Relaxed structures from a DFT study of an O vacancy near the interface of monoclinic HfO2(001) on amorphous SiO2

They can include metastable forms and reference structures, such as a clean host or a free molecule. Learned potentials proposed many of the starting structures, and made any amorphous part.

A periodic cell (Hf100O355Si78, charge -2), relaxed in HSE06:
533
Lattice="11.5873 11.5557 0 -11.3424 11.5557 0 0 0 26.6217" pbc="T T T"
O -0.967 1.847 0.101
O 0.517 4.061 0.056
O 0.993 6.689 0.098
O -3.548 8.86 0.121
O 8.01 8.886 0.129
O -8.006 11.33 0.093
O 3.449 11.285 0.087
O -0.832 13.372 0.115
O 0.67 15.624 0.066
O 3.009 20.194 0.083
O 2.921 8.544 0.174
O 1.319 18.292 0.224
O 5.753 7.175 0.339
O -5.201 15.717 0.29
O 6.285 15.695 0.314
O -1.836 5.304 0.528
O 0.63 9.269 0.507
O 2.918 13.829 0.519
O -8.556 13.867 0.517
O -1.679 16.836 0.516
O 0.729 20.876 0.511
O -3.876 11.815 0.617
Hf -5.769 11.421 0.681
Hf 5.688 11.351 0.725
O 7.573 11.801 0.663
O -6.031 7.022 0.776
Hf 3.989 6.879 1.045
Hf -1.443 9.007 0.965
Hf 3.643 18.327 0.965
Hf -1.347 20.577 0.974
Hf 0.786 2.244 1.225
Hf 0.919 13.783 1.233
Hf -3.589 16.035 1.224
Hf -3.703 4.493 1.253
Hf -2.217 12.351 1.423
Hf 9.254 12.352 1.403
Hf 4.86 14.73 1.401
Hf -6.608 14.78 1.411
Hf -9.058 10.101 1.545
Hf 0.152 5.598 1.572
Hf 2.417 10.071 1.573
Hf 0.232 17.154 1.611
Hf -4.652 7.998 1.678
O 3.699 4.964 1.808
Hf 6.877 7.918 1.766
O -10.134 11.882 1.778
O 1.332 11.864 1.788
O -3.02 14.242 1.807
O 8.439 14.252 1.818
O 3.748 16.439 1.765
O -5.622 9.738 1.885
O 5.875 9.673 1.903
O -0.844 7.356 2.004
O -0.713 18.908 2.01
O -1.335 10.691 2.402
O 10.162 10.733 2.399
O -5.872 13.016 2.364
O 5.612 13.003 2.383
O -3.537 17.705 2.418
O 0.923 3.78 2.542
O -3.73 6.173 2.467
O -8.188 8.362 2.563
O 3.27 8.363 2.602
O 1.038 15.327 2.551
O -0.635 1.766 2.739
O -2.851 8.671 2.721
O 8.693 8.738 2.686
O -0.511 13.299 2.742
O 3.913 10.935 2.758
O -7.611 10.968 2.786
O -5.005 15.592 2.812
O 6.429 15.578 2.833
O 1.823 17.821 2.817
O 1.62 6.269 2.86
O -1.152 5.117 3.226
O -7.799 14.423 3.228
O 3.672 14.385 3.235
O -1.011 16.676 3.245
O 1.243 9.736 3.277
O -3.202 12.118 3.289
O 8.292 12.136 3.295
O 1.375 21.302 3.27
O -5.583 7.585 3.496
Hf -11.129 11.566 3.644
Hf 2.638 4.653 3.68
Hf -1.967 6.97 3.704
Hf 4.914 9.235 3.712
Hf -6.641 9.349 3.742
Hf 0.343 11.553 3.653
Hf 7.278 13.849 3.689
Hf -4.204 13.877 3.699
Hf 2.752 16.154 3.69
Hf -1.946 18.549 3.718
Hf -7.374 12.618 4.019
Hf 4.115 12.563 4.025
Hf -0.595 3.372 4.149
Hf 1.78 7.925 4.128
Hf -2.802 10.305 4.092
Hf 8.682 10.315 4.094
Hf -5.06 17.427 4.074
Hf 1.86 19.485 4.124
Hf -5.149 5.694 4.174
Hf -0.485 14.921 4.152
O 6.672 10.087 4.449
O 2.075 12.326 4.411
O -9.404 12.355 4.412
O -2.603 3.05 4.515
O 4.302 5.448 4.481
O -4.814 10.025 4.457
O -2.471 14.575 4.506
O 4.446 16.941 4.484
O -0.244 7.573 4.567
O -0.137 19.125 4.565
O -0.924 10.552 5.047
O -5.493 12.841 5.026
O 5.993 12.88 5.044
O 1.31 3.65 5.108
O -3.251 5.937 5.121
O 10.56 10.575 5.052
O 1.44 15.183 5.104
O -3.105 17.431 5.134
O -7.832 8.244 5.154
O 3.671 8.223 5.158
O -0.308 1.484 5.339
O -7.096 10.712 5.348
O 4.389 10.703 5.343
O -0.175 13.009 5.337
O 2.053 6.09 5.433
O -2.513 8.387 5.379
O -4.728 15.255 5.388
O 6.73 15.34 5.391
O 2.184 17.626 5.413
O -2.372 19.993 5.381
O 1.376 8.974 5.918
O -3.186 11.297 5.926
O 8.292 11.319 5.933
O -7.745 13.602 5.9
O 3.728 13.587 5.905
O 1.486 20.528 5.919
O -0.965 4.4 5.958
O 5.933 6.615 6.016
O -0.835 15.914 5.968
O -5.51 6.598 6.052
Hf 1.598 1.749 6.273
Hf -2.977 4.062 6.34
Hf -0.605 8.627 6.332
Hf -5.186 10.968 6.28
Hf 6.289 10.972 6.276
Hf 1.727 13.289 6.271
Hf -2.881 15.623 6.317
Hf -0.491 20.171 6.333
Hf 3.931 6.354 6.366
Hf 4.046 17.917 6.364
Hf -8.362 9.656 6.733
Hf 3.127 9.656 6.722
Hf -1.439 11.982 6.703
Hf 10.036 11.981 6.703
Hf -6.019 14.304 6.703
Hf 5.44 14.308 6.709
Hf -3.658 18.912 6.71
Hf 0.778 5.07 6.782
Hf -3.764 7.354 6.784
Hf 0.891 16.614 6.777
O -9.329 11.449 7.041
O 2.143 11.443 7.042
O 4.368 4.525 7.144
O -4.752 9.126 7.104
O 6.71 9.132 7.083
O -2.369 13.789 7.137
O 9.103 13.804 7.141
O 4.485 16.09 7.138
O -0.15 6.863 7.24
O -0.023 18.405 7.235
O -0.585 10.284 7.644
O -0.462 21.842 7.646
O 1.652 3.36 7.719
O -5.132 12.607 7.657
O 6.335 12.616 7.663
O 1.777 14.91 7.714
O -2.893 5.663 7.773
O -7.466 7.963 7.763
O 3.998 7.965 7.767
O -2.777 17.222 7.76
O -6.68 10.523 7.93
O 4.787 10.525 7.93
O 0.231 12.845 7.949
O 0.109 1.297 7.952
O 2.45 5.916 8.047
O -2.111 8.197 8.037
O -4.322 15.187 7.992
O 7.148 15.188 7.994
O 2.574 17.476 8.037
O -1.985 19.752 8.025
O 2.012 9.303 8.502
O -2.516 11.637 8.519
O 8.954 11.644 8.521
O -7.063 13.984 8.547
O 4.404 13.99 8.539
O 2.13 20.859 8.506
O -0.312 4.71 8.623
O 6.651 7.032 8.646
O -0.186 16.262 8.62
O -4.802 7.037 8.682
Hf -5.798 8.809 8.929
Hf 5.675 8.804 8.914
Hf -10.377 11.115 8.864
Hf 1.094 11.108 8.862
Hf -3.429 13.432 8.885
Hf 8.037 13.43 8.892
Hf 3.327 4.205 8.964
Hf 3.443 15.762 8.96
Hf -1.12 18.068 9.042
Hf -1.23 6.516 9.06
Hf -2.087 9.837 9.349
Hf 9.38 9.832 9.338
Hf -6.638 12.153 9.277
Hf 4.831 12.152 9.274
Hf 0.162 2.897 9.369
Hf -4.363 5.208 9.425
Hf 2.493 7.559 9.437
Hf 0.281 14.447 9.362
Hf -4.239 16.771 9.404
Hf 2.607 19.11 9.439
O -4.073 9.535 9.73
O 7.395 9.532 9.723
O -8.635 11.809 9.671
O 2.833 11.812 9.665
O -1.825 2.441 9.876
O 0.528 7.11 9.921
O -1.704 13.989 9.874
O -6.245 16.455 9.856
O 5.218 16.452 9.858
O 0.644 18.666 9.913
O -0.21 10.13 10.201
O -0.089 21.686 10.199
O 2.021 3.177 10.312
O -4.755 12.396 10.251
O 6.712 12.399 10.253
O 2.14 14.734 10.303
O -2.507 5.382 10.403
O -7.046 7.736 10.388
O 4.424 7.739 10.385
O -2.386 16.931 10.386
O 0.467 0.991 10.547
O -6.327 10.225 10.511
O 5.144 10.229 10.505
O 0.591 12.545 10.546
O -4.008 14.848 10.523
O 7.46 14.849 10.529
O 2.832 5.598 10.635
O 2.951 17.153 10.628
O -1.772 7.91 10.738
O -1.654 19.464 10.732
O 2.11 8.84 11.102
O -2.496 10.95 11.138
O 8.969 10.951 11.132
O -7.023 13.169 11.074
O 4.443 13.177 11.065
O 2.228 20.392 11.103
O -0.093 15.427 11.25
O -0.211 3.876 11.257
O -4.753 6.125 11.521
Hf -9.02 12.764 11.521
Hf 2.447 12.764 11.514
O -4.626 17.69 11.515
Hf -2.246 3.632 11.58
Hf 4.713 5.931 11.608
Hf -4.403 10.456 11.595
Hf 7.063 10.457 11.589
Hf -2.131 15.189 11.569
Hf 4.83 17.483 11.61
Hf 0.116 8.256 11.703
Hf 0.233 19.806 11.695
Hf -0.71 11.534 11.823
Hf 10.752 11.531 11.819
Hf -5.21 13.757 11.78
Hf 6.253 13.756 11.784
Hf -7.62 9.467 11.889
Hf 3.851 9.47 11.883
Hf 1.559 4.591 12.025
Hf 1.673 16.144 12.015
O 3.021 11.143 12.348
Hf -3.052 7.032 12.378
O -3.936 8.761 12.38
O 7.529 8.765 12.382
O -8.445 11.14 12.353
Hf -2.931 18.592 12.377
O -6.331 15.411 12.48
O 5.132 15.412 12.485
O 1.461 6.88 12.57
O 1.58 18.425 12.557
O -0.446 9.842 12.712
O -0.325 21.394 12.706
O -1.709 13.198 12.8
O 9.757 13.202 12.797
O 2.66 14.445 12.84
O 2.544 2.89 12.852
O -4.145 12.228 12.876
O 7.323 12.229 12.874
O -7.471 7.716 12.999
O 4.005 7.722 12.996
O -3.728 14.627 13.034
O 7.736 14.628 13.037
O -2.112 4.941 13.093
O -6.011 10.505 13.083
O 5.455 10.508 13.079
O -1.996 16.502 13.078
O -0.982 7.072 13.182
O -10.66 12.204 13.153
O 0.802 12.206 13.158
O -0.858 18.628 13.179
O 3.292 5.398 13.26
O 3.408 16.945 13.259
Si -7.339 14.665 13.535
Si 4.116 14.663 13.53
Si 2.72 6.888 13.577
O -6.565 13.157 13.61
O 4.897 13.157 13.598
Si -3.099 13.26 13.636
Si 8.367 13.261 13.636
O 0.596 16.334 13.645
Si 2.831 18.433 13.574
O 0.48 4.784 13.654
Si -0.873 5.582 13.935
Si -0.756 17.134 13.925
Si -6.315 11.605 14.228
Si 5.149 11.609 14.223
O 1.599 9.818 14.27
O 1.714 21.362 14.264
O -3.402 6.927 14.367
O -3.269 18.487 14.37
Si -10.654 11.264 14.454
Si 0.814 11.272 14.464
O -7.419 15.106 15.043
O 4.011 15.074 15.045
O 2.31 7.402 15.061
O -7.546 11.048 15.073
O -0.682 11.004 15.082
O 10.773 11.003 15.058
O 3.921 11.055 15.075
O 2.409 18.942 15.056
O -3.158 13.236 15.262
O 8.313 13.239 15.262
O -5.214 11.793 15.386
O 6.251 11.808 15.377
O -1.047 5.38 15.54
Si 1.619 8.791 15.533
O -0.934 16.921 15.527
Si 1.724 20.335 15.527
O -2.496 9.089 15.584
O 8.951 9.102 15.593
O -9.845 11.937 15.712
O 1.626 11.955 15.715
Si -3.248 7.648 15.776
Si -3.116 19.201 15.784
O 0.076 8.629 15.961
Si -1.105 9.751 16.027
O 0.181 20.187 15.958
Si -0.994 21.318 16.017
Si -4.458 12.929 16.23
Si 7.004 12.943 16.221
Si -8.579 11.103 16.292
Si 2.893 11.122 16.297
O 6.774 7.824 16.448
O -4.702 7.866 16.428
O 6.113 14.296 16.432
O -5.356 14.274 16.454
Si -6.744 15.126 16.493
Si 4.718 15.137 16.478
O -9.014 9.572 16.668
O 2.456 9.594 16.677
O 4.777 5.133 16.836
O 4.879 16.713 16.775
O -2.464 6.854 16.985
O -2.303 18.425 16.984
Si -1.222 5.832 17.077
Si -1.081 17.38 17.064
O -1.214 10.283 17.533
O 10.257 10.322 17.513
O -7.848 14.491 17.475
O 3.643 14.519 17.501
O 0.12 6.572 17.595
O 4.559 7.702 17.645
O -7.959 11.848 17.57
O 3.519 11.875 17.568
O 0.284 18.092 17.564
O -6.892 7.7 17.675
O -4.126 12.316 17.688
O 7.321 12.331 17.683
Si -5.383 8.309 17.804
Si 6.066 8.311 17.795
Si 4.177 6.151 17.948
O -5.152 9.894 17.913
O 6.306 9.898 17.858
Si 4.32 17.696 17.938
O 2.593 6 18.104
O -1.449 4.661 18.22
O -1.319 16.21 18.204
O 2.744 17.542 18.154
Si -8.291 13.226 18.356
Si 3.196 13.247 18.37
O 1.481 1.694 18.692
Si -4.424 11.086 18.727
Si 7.024 11.08 18.697
O 1.625 13.275 18.707
Si 1.185 6.373 18.781
Si 1.315 17.915 18.784
Si -1.389 10.577 19.094
Si 10.058 10.584 19.077
O -4.81 7.675 19.195
O 6.601 7.72 19.219
O 4.91 5.703 19.311
O 5.107 17.194 19.253
O -2.988 10.692 19.384
O 8.458 10.682 19.354
O -0.593 11.931 19.445
O 10.841 11.935 19.464
O 1.328 7.719 19.641
O 1.431 19.271 19.632
Si -0.759 4.377 19.692
O 0.648 5.18 19.728
O -7.381 13.283 19.67
O 4.107 13.292 19.684
Si -0.647 15.927 19.685
O 0.756 16.736 19.734
Si 0.375 1.463 19.857
O -5.495 11.426 19.884
O 5.947 11.39 19.855
Si 0.511 13.024 19.859
O -0.604 20.943 19.934
O -0.445 2.834 20.001
O -0.706 9.394 19.969
O -0.326 14.386 20.005
Si -5.327 6.414 20.063
Si 6.09 6.464 20.1
O -4.089 5.437 20.334
O -4.01 17.034 20.329
Si 0.746 8.918 20.527
O -9.653 10.122 20.454
O 1.835 10.126 20.463
Si 0.84 20.473 20.508
Si -6.533 12.366 20.681
Si 4.953 12.352 20.679
O -1.677 4.863 20.932
O -1.592 16.414 20.901
O -10.16 12.551 21.201
O 1.314 12.553 21.205
O -6.021 6.81 21.48
O 5.434 6.857 21.534
O -7.667 11.549 21.538
O 3.814 11.559 21.548
O -5.554 13.328 21.509
O 5.977 13.279 21.495
Si -3.14 5.012 21.57
Si -9.269 11.232 21.586
Si 2.213 11.239 21.594
Si -3.048 16.593 21.55
O 5.356 15.743 22.001
O -6.168 15.798 22.038
O 0.604 8.471 22.078
O -3.635 15.179 22.143
O 0.669 20.037 22.058
O 7.878 15.147 22.166
Si 6.379 14.547 22.389
Si -5.136 14.599 22.392
Si 5.02 5.746 22.642
Si 5.15 17.247 22.576
O -3.18 6.198 22.691
O -3.046 17.774 22.673
O -9.742 10.6 23.018
O 1.749 10.61 23.029
O 3.66 17.361 23.117
O 3.559 5.923 23.238
Si 0.805 9.321 23.443
Si 0.867 20.889 23.421
O -5.468 5.844 23.855
O -5.292 14.039 23.907
O 6.19 13.993 23.903
O -5.301 17.401 23.882
Si -4.074 6.611 24.002
O -0.639 9.792 23.964
Si -3.915 18.183 24.006
O -0.562 21.384 23.953
O -4.354 8.171 24.264
O 7.174 8.188 24.262
O -1.185 12.23 24.332
O 10.269 12.268 24.327
O -0.196 2.989 24.411
O 1.714 4.717 24.394
O -0.112 14.522 24.433
O 1.857 16.161 24.368
O -3.149 10.385 24.488
O 8.286 10.433 24.517
O 1.429 8.425 24.623
O -7.809 12.996 24.597
O 3.666 12.963 24.599
Si 3.352 16.694 24.575
O 1.46 19.961 24.598
Si 3.219 5.208 24.671
O -0.785 5.481 24.751
Si -1.624 10.738 24.806
Si 9.812 10.783 24.813
O -0.579 17.05 24.76
Si -6.538 13.998 24.918
Si 4.946 13.953 24.919
O 4.296 15.42 24.923
O -7.201 15.452 24.934
Si 0.333 4.371 25.078
Si 0.474 15.886 25.082
Si -0.359 1.622 25.21
Si -0.237 13.146 25.22
O -3.331 6.006 25.305
Si -4.182 9.423 25.3
Si 7.304 9.411 25.341
O -3.137 17.562 25.278
O -5.506 10.231 25.695
O 5.963 10.199 25.735
O -10.205 12.632 25.678
O 1.266 12.615 25.674
O 3.572 17.736 25.725
Si -1.788 6.212 25.78
Si -1.613 17.761 25.776
O 3.427 6.159 25.893
O -1.406 7.74 25.983
Si 2.899 12.622 25.992
Si -8.572 12.66 25.992
O -1.151 19.263 26.007
Si 1.442 8.144 26.221
Si 1.503 19.77 26.2
O -1.465 10.748 26.419
O 10.003 10.792 26.424
O -6.128 13.388 26.378
O 5.341 13.359 26.387
